Relaxed structures from a DFT study of these cases:
- a C vacancy with 3 N in place of 3 Si beside it near the interface of SiO2 on the polar faces of 4H-SiC
- a C vacancy near the interface of SiO2 on the polar faces of 4H-SiC

They can include metastable forms and reference structures, such as a clean host or a free molecule. Learned potentials proposed many of the starting structures, and made any amorphous part.

A periodic cell (C90H8N3O63Si117, charge +2, net moment 1 μB), relaxed in r2SCAN:
281
Lattice="11.0972 0 0 -0.4268 11.089 0 -0.8096 0.6209 25.9901" pbc="T T T"
C 4.063 4.596 0.516
C 3.171 7.582 0.634
C 7.961 1.002 0.741
C 4.93 1.595 0.652
C 0.974 5.262 0.743
C 6.161 6.819 0.709
C 8.275 8.984 0.706
C 10.848 0.07 0.77
C 1.884 2.343 0.771
C 10.014 3.011 0.801
C 7.035 3.85 0.79
C 9.185 6.025 0.83
C 0.178 8.244 0.811
C 5.304 9.772 0.786
C 2.314 10.518 0.763
Si 3.626 2.86 1.232
Si 2.756 5.812 1.175
Si 6.594 2.135 1.345
Si 5.739 5.088 1.299
Si 4.88 8.038 1.329
Si 1.891 8.774 1.336
Si 7.035 10.279 1.262
Si 1.454 0.619 1.376
Si 0.605 3.54 1.393
Si 8.738 4.275 1.401
Si -0.226 6.542 1.447
Si 7.854 7.279 1.356
Si 9.98 9.457 1.376
Si 4.031 11 1.353
Si 9.632 1.325 1.499
C 2.751 5.796 3.148
C 6.591 2.111 3.244
C 3.619 2.857 3.172
C 5.729 5.065 3.214
C 4.88 8.019 3.222
C 1.895 8.756 3.234
C 7.035 10.268 3.193
C 4.031 10.989 3.241
C 1.46 0.626 3.266
C 9.596 1.349 3.346
C 0.617 3.568 3.286
C 8.731 4.313 3.288
C -0.225 6.526 3.311
C 7.873 7.274 3.252
C 9.996 9.478 3.27
Si 6.173 0.386 3.84
Si 3.176 1.138 3.837
Si 5.307 3.342 3.848
Si 2.342 4.078 3.833
Si 4.45 6.289 3.833
Si 6.59 8.53 3.833
Si 3.6 9.248 3.837
Si 0.204 1.854 3.927
Si 8.29 2.59 3.902
Si 10.44 4.799 3.91
Si 7.433 5.55 3.871
Si 1.495 7.022 3.857
Si 9.579 7.762 3.895
Si 0.615 9.984 3.877
Si 8.724 10.71 3.897
C 6.168 0.372 5.738
C 3.174 1.128 5.747
C 6.586 8.528 5.749
C 3.597 9.231 5.729
C 0.191 1.858 5.818
C 8.279 2.587 5.807
C 5.308 3.33 5.772
C 2.348 4.068 5.771
C 10.434 4.802 5.807
C 7.432 5.551 5.785
C 4.458 6.282 5.761
C 1.491 7.015 5.77
C 9.58 7.768 5.79
C 0.619 9.99 5.789
C 8.722 10.719 5.792
Si 4.026 10.959 6.288
Si 1.477 0.636 6.398
Si 9.568 1.357 6.404
Si 6.563 2.08 6.385
Si 3.619 2.825 6.398
Si 0.64 3.585 6.404
Si 8.713 4.317 6.405
Si 5.728 5.051 6.405
Si 2.766 5.787 6.405
Si -0.224 6.536 6.386
Si 7.859 7.291 6.374
Si 4.881 8.014 6.354
Si 1.901 8.745 6.372
Si 10.005 9.495 6.404
Si 7.014 10.247 6.384
C 4.011 10.909 8.143
C 1.482 0.656 8.321
C 9.566 1.368 8.297
C 6.53 2.046 8.315
C 0.655 3.595 8.3
C 8.707 4.311 8.308
C 5.723 5.035 8.343
C 2.768 5.772 8.324
C -0.225 6.551 8.272
C 7.848 7.309 8.26
C 4.882 8.005 8.269
C 1.895 8.74 8.284
C 10.002 9.517 8.302
C 7.01 10.271 8.306
C 3.641 2.782 8.353
Si 9.145 6.095 8.847
Si 5.3 9.735 8.819
Si 2.325 10.473 8.817
Si 4.842 1.435 8.921
Si 10.047 3.084 8.876
Si 6.979 3.749 8.916
Si 1.043 5.326 8.938
Si 6.158 6.784 8.906
Si 3.185 7.511 8.922
Si 0.181 8.278 8.913
Si 8.282 9.035 8.912
Si -0.662 11.251 8.919
Si 7.856 0.924 8.954
Si 1.942 2.397 8.979
Si 4.015 4.504 8.994
C 10.083 3.112 10.739
C 9.139 6.156 10.699
C 4 10.875 10.71
C 6.994 3.625 10.828
C 6.123 6.793 10.799
C 3.183 7.537 10.827
C 0.2 8.344 10.809
C 8.225 9.133 10.81
C 5.123 9.907 10.787
C 2.561 10.55 10.767
C -0.591 11.323 10.81
C 7.796 1.118 10.924
C 2.07 2.544 10.947
C 1.031 5.369 10.85
C 3.919 4.432 10.961
Si 8.771 4.373 11.133
Si 1.614 0.743 11.413
Si 5.734 4.998 11.429
Si -0.264 6.6 11.431
Si 7.842 7.331 11.414
Si 1.944 8.813 11.43
Si 10.01 9.594 11.416
Si 6.911 10.402 11.447
Si 9.631 1.469 11.495
N 6.951 2.274 11.539
Si 0.615 3.667 11.507
Si 2.73 5.84 11.503
Si 4.848 8.076 11.482
N 3.352 3.14 11.618
C 8.746 4.383 12.85
C 6.641 2.207 13.053
C 1.52 0.688 13.246
C 3.544 2.96 13.171
C 5.818 5.136 13.258
C -0.285 6.58 13.329
C 7.887 7.309 13.301
C 1.907 8.86 13.296
C 10.007 9.603 13.278
C 6.963 10.312 13.316
C 9.594 1.482 13.439
C 0.552 3.657 13.432
C 2.772 5.898 13.389
C 4.903 8.116 13.419
Si 5.326 3.44 13.746
N 4.019 11.007 13.668
Si 7.631 5.478 13.82
Si 6.13 0.475 13.888
Si 3.198 1.163 13.903
Si 8.368 2.916 13.882
Si 10.192 4.838 13.899
Si 4.544 6.337 13.936
Si 1.424 7.133 13.931
Si 9.586 7.859 13.868
Si 0.627 10.084 13.891
Si 8.704 10.817 13.934
Si 0.245 1.899 14.007
Si 2.224 4.236 14.049
Si 6.65 8.562 13.984
Si 3.568 9.299 14.079
C 8.692 4.437 15.176
O 5.388 3.522 15.393
H 1.257 7.23 15.375
O 6.218 0.766 15.469
O 2.952 1.235 15.53
O 4.829 6.125 15.537
O 9.531 7.997 15.489
O 0.749 10.284 15.522
O 6.988 8.614 15.605
O 8.711 10.571 15.555
O 0.429 1.683 15.652
O 1.977 4.486 15.657
O 3.328 8.964 15.667
Si 1.587 0.625 16.221
Si 8.488 9.065 16.153
H 8.653 4.456 16.261
Si 5.187 4.793 16.419
Si 6.264 0.861 17.09
H 10.405 1.744 17.119
Si 2.428 5.12 17.104
O 2.509 6.733 17.07
Si 3.085 8.252 17.133
O 3.895 4.481 17.329
O 7.48 1.881 17.356
O 6.332 5.101 17.506
O 4.907 1.515 17.706
O 8.824 9.034 17.7
O 6.075 10.448 17.678
O 1.739 0.439 17.806
O 4.551 8.224 17.781
O 10.032 1.496 17.974
O 2.052 9.085 18.052
O 1.536 4.603 18.339
Si 8.656 2.188 18.424
O 8.839 3.808 18.516
Si 5.631 9.135 18.551
O 9.018 6.535 18.681
Si 8.442 8.038 18.921
O 6.827 8.115 18.926
Si 1.506 10.336 18.937
Si 4.559 2.244 19.131
Si 5.923 5.034 19.129
O 2.99 2.608 19.271
O 5.477 3.517 19.416
Si 8.758 5.126 19.465
H 4.886 5.999 19.477
Si 1.893 3.716 19.672
O 0.091 10.077 19.658
O 8.18 1.492 19.803
O 4.985 9.653 19.917
O 7.247 5.276 20.022
O 2.571 10.644 20.132
O 0.517 3.038 20.194
O 4.987 1.199 20.272
O 9.057 8.647 20.267
Si 4.117 10.789 20.643
O 9.801 4.919 20.674
Si -0.982 9.733 20.827
O 2.454 4.659 20.892
Si 8.688 1.197 21.308
Si -0.515 3.642 21.31
O 9.287 11.027 21.333
O 9.527 2.517 21.752
O 1.064 6.709 21.759
O -0.222 9.029 22.073
O 7.372 0.943 22.237
Si 1.668 5.262 22.186
O 4.555 10.668 22.196
O 0.423 4.238 22.51
Si 0.194 7.638 22.76
Si 5.642 11.509 23.074
O 9.972 6.789 23.22
O 2.544 5.521 23.523
O 5.225 1.536 23.852
O 8.847 4.435 24.116
O 1.133 7.908 24.061
O 4.086 3.666 24.226
O 9.772 1.998 24.329
O 5.097 5.943 24.331
O 3.942 8.136 24.28
O 6.685 8.203 24.288
O 2.411 10.085 24.35
O 8.714 10.334 24.341
O 6.167 10.615 24.304
O 0.001 11.191 24.342
O 2.614 1.549 24.377
Si 9.602 5.856 24.48
Si 3.683 5.147 24.611
Si 4.069 2.17 24.751
Si 5.33 7.47 24.825
Si 2.447 8.525 24.768
Si 7.319 9.63 24.834
Si 1.502 11.279 24.904
Si 9.634 11.587 24.888
Si 8.806 3.091 25.051
O 7.452 2.107 25.338
O -0.085 5.633 25.304
O 8.558 6.731 25.375
H 0.99 2.98 25.665
H 6.261 4.466 25.685
H -0.658 8.809 25.706
H 4.463 10.401 25.683

A periodic cell (C90H8N3O63Si117, net moment 1 μB), relaxed in r2SCAN:
281
Lattice="11.0972 0 0 -0.4268 11.089 0 -0.8096 0.6209 25.9901" pbc="T T T"
C 4.061 4.586 0.518
C 3.168 7.572 0.635
C 7.959 0.994 0.744
C 4.929 1.587 0.654
C 0.972 5.253 0.745
C 6.158 6.808 0.71
C 8.271 8.976 0.705
C 10.845 0.062 0.771
C 1.883 2.334 0.773
C 10.014 3.004 0.801
C 7.033 3.84 0.792
C 9.182 6.015 0.83
C 0.175 8.234 0.808
C 5.302 9.763 0.784
C 2.312 10.508 0.764
Si 3.624 2.85 1.245
Si 2.753 5.801 1.187
Si 5.738 5.077 1.31
Si 4.877 8.029 1.336
Si 1.887 8.764 1.343
Si 7.031 10.27 1.273
Si 1.454 0.611 1.385
Si 6.593 2.127 1.357
Si 0.605 3.531 1.403
Si 8.735 4.266 1.411
Si 7.851 7.269 1.363
Si 9.977 9.448 1.383
Si 4.03 10.991 1.362
Si 9.629 1.317 1.507
Si -0.229 6.533 1.452
C 2.749 5.784 3.146
C 6.588 2.101 3.246
C 3.618 2.846 3.175
C 5.726 5.052 3.214
C 7.871 7.264 3.249
C 4.878 8.009 3.218
C 1.892 8.745 3.23
C 7.032 10.259 3.192
C 4.028 10.98 3.24
C 1.458 0.618 3.265
C 9.593 1.341 3.345
C 0.616 3.559 3.286
C 8.729 4.301 3.29
C -0.229 6.516 3.307
C 9.993 9.469 3.266
Si 2.341 4.065 3.85
Si 4.447 6.278 3.841
Si 6.588 8.52 3.841
Si 3.598 9.238 3.846
Si 6.169 0.377 3.856
Si 3.176 1.128 3.854
Si 0.201 1.846 3.937
Si 8.285 2.579 3.919
Si 5.304 3.329 3.868
Si 10.438 4.789 3.92
Si 7.43 5.54 3.881
Si 1.492 7.011 3.863
Si 9.577 7.753 3.902
Si 0.613 9.975 3.885
Si 8.722 10.702 3.906
C 6.163 0.36 5.74
C 3.174 1.116 5.749
C 6.585 8.518 5.742
C 3.594 9.219 5.72
C 0.187 1.851 5.814
C 8.27 2.576 5.813
C 5.305 3.316 5.781
C 2.35 4.053 5.777
C 10.431 4.793 5.805
C 7.429 5.542 5.782
C 4.454 6.27 5.75
C 1.488 7.002 5.76
C 9.578 7.76 5.785
C 0.616 9.981 5.782
C 8.72 10.711 5.787
Si 4.023 10.943 6.315
Si 1.475 0.629 6.411
Si 9.565 1.349 6.417
Si 6.553 2.062 6.426
Si 3.622 2.805 6.439
Si 0.638 3.576 6.417
Si 8.709 4.307 6.417
Si 5.723 5.04 6.416
Si 2.764 5.776 6.414
Si -0.226 6.528 6.393
Si 7.856 7.283 6.38
Si 4.877 8.002 6.358
Si 1.9 8.733 6.376
Si 10.004 9.489 6.411
Si 7.012 10.238 6.397
C 4.006 10.883 8.143
C 4.881 7.989 8.246
C 1.478 0.65 8.305
C 9.564 1.364 8.296
C 6.513 2.024 8.338
C 0.652 3.591 8.3
C 8.7 4.306 8.302
C 5.718 5.029 8.332
C 2.767 5.766 8.32
C -0.229 6.546 8.269
C 7.848 7.304 8.255
C 1.89 8.727 8.262
C 10.003 9.514 8.296
C 7.012 10.26 8.291
C 3.646 2.756 8.378
Si 5.296 9.719 8.844
Si 2.324 10.46 8.841
Si 10.042 3.083 8.885
Si 6.964 3.737 8.927
Si 1.043 5.322 8.941
Si 9.141 6.088 8.851
Si 6.152 6.78 8.902
Si 3.186 7.514 8.915
Si 0.186 8.278 8.911
Si 8.281 9.035 8.912
Si -0.656 11.252 8.923
Si 7.853 0.913 8.972
Si 1.94 2.388 8.994
Si 4.015 4.49 9.004
Si 4.829 1.364 9.051
C 10.084 3.126 10.739
C 9.145 6.164 10.698
C 5.163 9.945 10.745
C 2.549 10.608 10.728
C 7.01 3.663 10.81
C 1.032 5.385 10.846
C 6.124 6.816 10.791
C 3.189 7.569 10.817
C 0.216 8.362 10.803
C 8.24 9.136 10.806
C 4.052 11.066 10.762
C -0.586 11.334 10.808
C 7.828 1.115 10.928
C 2.05 2.56 10.952
C 3.918 4.463 10.954
Si 8.751 4.371 11.131
Si 1.629 0.745 11.405
Si 5.736 5.004 11.409
Si -0.258 6.616 11.42
Si 7.846 7.341 11.402
Si 1.97 8.877 11.407
Si 10.018 9.607 11.405
Si 6.91 10.411 11.433
Si 9.625 1.475 11.482
N 6.877 2.244 11.505
Si 0.618 3.674 11.499
Si 2.741 5.859 11.485
Si 4.857 8.138 11.455
N 3.39 3.109 11.591
C 8.756 4.396 12.85
C 6.652 2.216 13.068
C 3.542 2.972 13.186
C 5.819 5.14 13.248
C 1.524 0.704 13.251
C -0.278 6.594 13.321
C 7.89 7.321 13.295
C 1.916 8.878 13.287
C 10.013 9.614 13.274
C 6.973 10.326 13.315
C 9.605 1.494 13.436
C 0.555 3.672 13.432
C 2.774 5.912 13.379
C 4.907 8.131 13.411
Si 5.33 3.434 13.729
N 4.023 11.014 13.719
Si 7.634 5.483 13.808
Si 6.135 0.494 13.877
Si 3.206 1.178 13.902
Si 8.356 2.916 13.865
Si 10.195 4.845 13.89
Si 4.547 6.348 13.911
Si 1.433 7.149 13.909
Si 9.592 7.869 13.853
Si 0.635 10.098 13.88
Si 8.708 10.834 13.92
Si 0.248 1.913 13.995
Si 2.239 4.235 14.023
Si 6.652 8.578 13.968
Si 3.575 9.316 14.072
C 8.695 4.45 15.17
O 5.393 3.53 15.392
H 1.271 7.246 15.356
O 6.242 0.763 15.475
O 2.949 1.255 15.54
O 4.818 6.136 15.527
O 9.537 8.004 15.482
O 0.753 10.289 15.522
O 1.991 4.497 15.647
O 6.99 8.625 15.602
O 8.722 10.582 15.551
O 0.418 1.691 15.656
O 3.331 8.964 15.669
Si 8.493 9.074 16.129
Si 1.583 0.637 16.204
H 8.657 4.485 16.255
Si 5.188 4.804 16.395
Si 6.26 0.868 17.078
H 10.394 1.724 17.082
Si 2.436 5.124 17.082
O 2.505 6.737 17.089
Si 3.084 8.254 17.12
O 3.905 4.496 17.334
O 7.461 1.896 17.382
O 6.328 5.114 17.5
O 4.899 1.517 17.703
O 8.82 9.038 17.687
O 6.07 10.462 17.697
O 1.731 0.446 17.8
O 4.545 8.229 17.791
O 10.031 1.513 17.955
O 2.056 9.086 18.057
O 1.543 4.606 18.327
Si 8.658 2.193 18.418
O 8.84 3.811 18.537
Si 5.626 9.142 18.548
O 9.015 6.543 18.691
Si 8.439 8.05 18.906
O 6.825 8.125 18.932
Si 1.509 10.346 18.92
Si 4.559 2.251 19.119
Si 5.911 5.043 19.11
O 2.988 2.608 19.28
O 5.47 3.527 19.418
Si 8.745 5.134 19.469
H 4.878 6.007 19.475
Si 1.892 3.725 19.657
O 0.1 10.085 19.665
O 8.202 1.487 19.804
O 4.986 9.654 19.924
O 7.231 5.285 20.018
O 2.573 10.658 20.123
O 0.511 3.056 20.186
O 4.993 1.209 20.266
O 9.056 8.66 20.255
Si 4.118 10.799 20.633
O 9.784 4.929 20.688
Si -0.978 9.735 20.822
O 2.452 4.662 20.888
Si 8.697 1.198 21.308
Si -0.52 3.651 21.305
O 9.296 11.028 21.346
O 9.533 2.519 21.755
O 1.062 6.706 21.76
O -0.228 9.019 22.07
O 7.375 0.947 22.235
Si 1.67 5.259 22.184
O 4.551 10.682 22.191
O 0.423 4.238 22.507
Si 0.19 7.632 22.763
Si 5.643 11.513 23.072
O 9.969 6.78 23.221
O 2.545 5.516 23.521
O 5.229 1.54 23.855
O 8.85 4.422 24.113
O 1.131 7.9 24.059
O 4.074 3.658 24.224
O 9.771 1.988 24.329
O 5.092 5.935 24.328
O 3.937 8.126 24.281
O 6.676 8.199 24.288
O 2.404 10.074 24.349
O 8.711 10.328 24.342
O 6.168 10.609 24.292
O 0 11.185 24.342
O 2.62 1.534 24.375
Si 9.6 5.845 24.484
Si 3.679 5.139 24.621
Si 4.069 2.164 24.76
Si 5.325 7.46 24.833
Si 2.444 8.515 24.777
Si 7.314 9.625 24.839
Si 1.5 11.269 24.912
Si 9.633 11.579 24.896
Si 8.807 3.082 25.059
O 7.452 2.099 25.337
O -0.087 5.63 25.301
O 8.546 6.714 25.371
H 0.99 2.972 25.668
H 6.26 4.455 25.687
H -0.662 8.8 25.704
H 4.462 10.393 25.682

A periodic cell (C90H8N3O63Si117, net moment 1 μB), relaxed in r2SCAN:
281
Lattice="11.0972 0 0 -0.4268 11.089 0 -0.8096 0.6209 25.9901" pbc="T T T"
C 4.055 4.598 0.507
C 4.921 1.597 0.638
C 3.163 7.584 0.624
C 7.95 1.001 0.732
C 0.962 5.262 0.729
C 6.151 6.821 0.697
C 8.264 8.986 0.693
C 2.306 10.519 0.746
C 10.837 0.072 0.756
C 1.875 2.345 0.753
C 10.003 3.012 0.786
C 7.024 3.85 0.775
C 9.172 6.024 0.817
C 0.168 8.247 0.794
C 5.295 9.774 0.771
Si 3.617 2.861 1.225
Si 2.745 5.813 1.168
Si 6.585 2.136 1.34
Si 5.731 5.089 1.294
Si 7.844 7.281 1.349
Si 4.871 8.042 1.323
Si 1.881 8.776 1.327
Si 7.024 10.28 1.26
Si 4.024 11.002 1.344
Si 1.446 0.621 1.364
Si 0.595 3.54 1.383
Si 8.726 4.275 1.395
Si -0.237 6.544 1.433
Si 9.97 9.459 1.368
Si 9.62 1.326 1.493
C 2.74 5.801 3.126
C 1.45 0.629 3.245
C 6.582 2.112 3.229
C 3.61 2.86 3.153
C 5.72 5.068 3.197
C 7.864 7.278 3.236
C 4.871 8.025 3.206
C 1.887 8.761 3.214
C 7.024 10.271 3.182
C 4.023 10.992 3.224
C 9.584 1.351 3.332
C 0.605 3.57 3.264
C 8.72 4.312 3.271
C -0.237 6.53 3.288
C 9.985 9.481 3.252
Si 6.162 0.39 3.84
Si 3.167 1.14 3.827
Si 5.299 3.343 3.842
Si 2.33 4.082 3.819
Si 4.441 6.294 3.823
Si 1.482 7.029 3.843
Si 6.581 8.533 3.831
Si 3.591 9.254 3.833
Si 0.193 1.857 3.917
Si 8.278 2.591 3.904
Si 10.427 4.804 3.897
Si 7.426 5.553 3.863
Si 9.569 7.766 3.888
Si 0.605 9.986 3.866
Si 8.714 10.713 3.895
C 6.158 0.377 5.728
C 3.164 1.13 5.719
C 2.335 4.076 5.735
C 4.449 6.29 5.734
C 1.477 7.026 5.739
C 6.579 8.533 5.736
C 3.59 9.24 5.717
C 0.179 1.862 5.795
C 8.265 2.588 5.8
C 5.301 3.334 5.75
C 10.418 4.811 5.778
C 7.428 5.557 5.76
C 9.57 7.774 5.773
C 0.608 9.99 5.764
C 8.713 10.723 5.779
Si 4.016 10.971 6.296
Si 1.467 0.635 6.38
Si 9.559 1.36 6.408
Si 6.545 2.082 6.407
Si 3.607 2.83 6.384
Si 0.624 3.596 6.378
Si 8.703 4.32 6.403
Si 5.725 5.057 6.386
Si 2.75 5.798 6.377
Si -0.234 6.541 6.376
Si 7.851 7.294 6.371
Si 4.872 8.019 6.351
Si 1.893 8.751 6.365
Si 9.998 9.499 6.402
Si 7.005 10.252 6.387
C 4.004 10.934 8.14
C 0.631 3.611 8.248
C 7.845 7.311 8.246
C 1.469 0.65 8.273
C 9.559 1.369 8.289
C 6.507 2.047 8.326
C 3.617 2.799 8.29
C 8.697 4.315 8.29
C 5.726 5.047 8.288
C 2.749 5.796 8.267
C -0.232 6.556 8.253
C 4.878 8.013 8.254
C 1.89 8.748 8.266
C 9.999 9.52 8.289
C 7.007 10.275 8.292
Si 9.141 6.092 8.845
Si 5.294 9.748 8.815
Si 2.32 10.484 8.81
Si 1.905 2.398 8.902
Si 10.041 3.09 8.873
Si 6.964 3.756 8.922
Si 4.011 4.541 8.91
Si 1.04 5.327 8.918
Si 6.154 6.783 8.901
Si 3.179 7.516 8.912
Si 0.18 8.28 8.907
Si 8.279 9.037 8.908
Si -0.658 11.256 8.922
Si 7.847 0.931 8.975
Si 4.801 1.461 9.007
C 10.114 3.109 10.727
C 9.15 6.147 10.69
C 2.579 10.546 10.747
C 4.024 10.874 10.677
C 2.098 2.55 10.814
C 7.021 3.644 10.81
C 3.916 4.426 10.82
C 1.037 5.366 10.825
C 6.128 6.775 10.789
C 3.189 7.517 10.814
C 0.213 8.337 10.794
C 8.237 9.124 10.797
C 5.139 9.901 10.777
C -0.549 11.322 10.808
C 7.831 1.109 10.932
N 3.521 2.99 11.094
Si 8.767 4.349 11.13
Si 1.679 0.767 11.422
Si 5.719 4.942 11.415
Si -0.252 6.588 11.419
Si 7.849 7.314 11.403
Si 1.961 8.808 11.422
Si 10.028 9.592 11.401
Si 6.934 10.406 11.441
Si 9.65 1.463 11.488
N 6.879 2.232 11.518
Si 0.668 3.65 11.487
Si 2.75 5.788 11.482
Si 4.858 8.061 11.47
C 8.788 4.367 12.844
C 6.675 2.2 13.113
C 1.586 0.684 13.276
C 5.818 5.091 13.256
C -0.256 6.565 13.316
C 7.904 7.29 13.288
C 1.927 8.844 13.289
C 10.019 9.584 13.256
C 6.982 10.301 13.311
C 9.639 1.466 13.434
C 0.612 3.634 13.423
C 2.802 5.848 13.38
C 4.918 8.099 13.403
N 4.055 10.991 13.697
C 3.623 2.909 13.847
Si 7.65 5.444 13.801
Si 9.607 7.836 13.849
Si 6.152 0.482 13.883
Si 8.388 2.89 13.868
Si 5.364 3.408 13.923
Si 10.24 4.807 13.882
Si 4.564 6.308 13.917
Si 1.465 7.095 13.909
Si 0.635 10.066 13.876
Si 8.727 10.808 13.915
Si 0.293 1.882 13.996
Si 6.664 8.547 13.963
Si 3.25 1.149 14.093
Si 2.302 4.163 14.123
Si 3.593 9.297 14.065
C 8.745 4.425 15.159
H 1.305 7.217 15.353
O 6.235 0.759 15.481
O 5.785 3.661 15.542
O 4.842 6.164 15.536
O 9.537 7.976 15.477
O 0.606 10.189 15.526
O 8.72 10.554 15.545
O 6.994 8.601 15.596
O 2.969 0.862 15.7
O 0.471 1.655 15.656
O 1.852 4.585 15.687
O 3.332 8.95 15.657
Si 8.496 9.046 16.128
H 8.704 4.459 16.245
Si 1.504 0.492 16.257
Si 5.26 4.883 16.466
Si 6.27 0.88 17.083
H 10.441 1.834 17.122
Si 2.433 5.14 17.09
O 2.529 6.753 17.12
Si 3.104 8.263 17.121
O 3.904 4.476 17.262
O 7.491 1.885 17.37
O 6.277 5.314 17.646
O 4.925 1.545 17.716
O 8.811 9.015 17.69
O 6.082 10.477 17.707
O 4.571 8.241 17.775
O 1.148 11.473 17.863
O 10.059 1.594 17.977
O 2.095 9.102 18.075
Si 8.654 2.214 18.428
O 1.574 4.641 18.369
O 8.767 3.832 18.578
Si 5.622 9.163 18.554
O 8.98 6.542 18.725
Si 8.418 8.053 18.927
O 6.809 8.15 18.972
Si 1.486 10.313 18.963
Si 4.566 2.277 19.123
Si 5.88 5.109 19.236
O 2.991 2.614 19.277
O 5.462 3.564 19.429
Si 8.71 5.147 19.521
Si 1.905 3.733 19.673
H 4.823 6.015 19.678
O 0.1 9.99 19.717
O 8.205 1.472 19.799
O 4.947 9.674 19.914
O 7.218 5.311 20.131
O 0.521 3.066 20.198
O 2.545 10.682 20.155
O 4.984 1.231 20.276
O 9.021 8.656 20.287
Si 4.098 10.823 20.636
O 9.786 4.935 20.705
O 2.466 4.652 20.919
Si -1.002 9.713 20.859
Si 8.698 1.198 21.306
Si -0.517 3.654 21.31
O 9.296 11.029 21.36
O 9.532 2.52 21.75
O 1.055 6.707 21.764
O -0.265 9.015 22.123
O 7.375 0.954 22.234
Si 1.664 5.261 22.193
O 4.545 10.693 22.191
O 0.42 4.239 22.521
Si 0.177 7.62 22.773
Si 5.64 11.524 23.063
O 9.954 6.766 23.211
O 2.533 5.534 23.532
O 5.23 1.556 23.845
O 8.826 4.423 24.101
O 1.119 7.888 24.071
O 4.065 3.669 24.212
O 9.761 1.996 24.317
O 5.088 5.944 24.319
O 3.93 8.134 24.269
O 6.67 8.21 24.275
O 2.388 10.074 24.329
O 8.703 10.335 24.331
O 6.158 10.621 24.289
O -0.008 11.198 24.328
O 2.618 1.538 24.356
Si 9.581 5.84 24.474
Si 3.675 5.15 24.613
Si 4.063 2.174 24.743
Si 5.319 7.471 24.818
Si 2.435 8.519 24.765
Si 7.306 9.636 24.827
Si 1.494 11.276 24.892
Si 9.625 11.587 24.881
Si 8.793 3.084 25.045
O 7.443 2.101 25.326
O -0.104 5.625 25.29
O 8.533 6.718 25.358
H 0.982 2.983 25.647
H 6.251 4.465 25.671
H -0.668 8.816 25.689
H 4.458 10.402 25.667
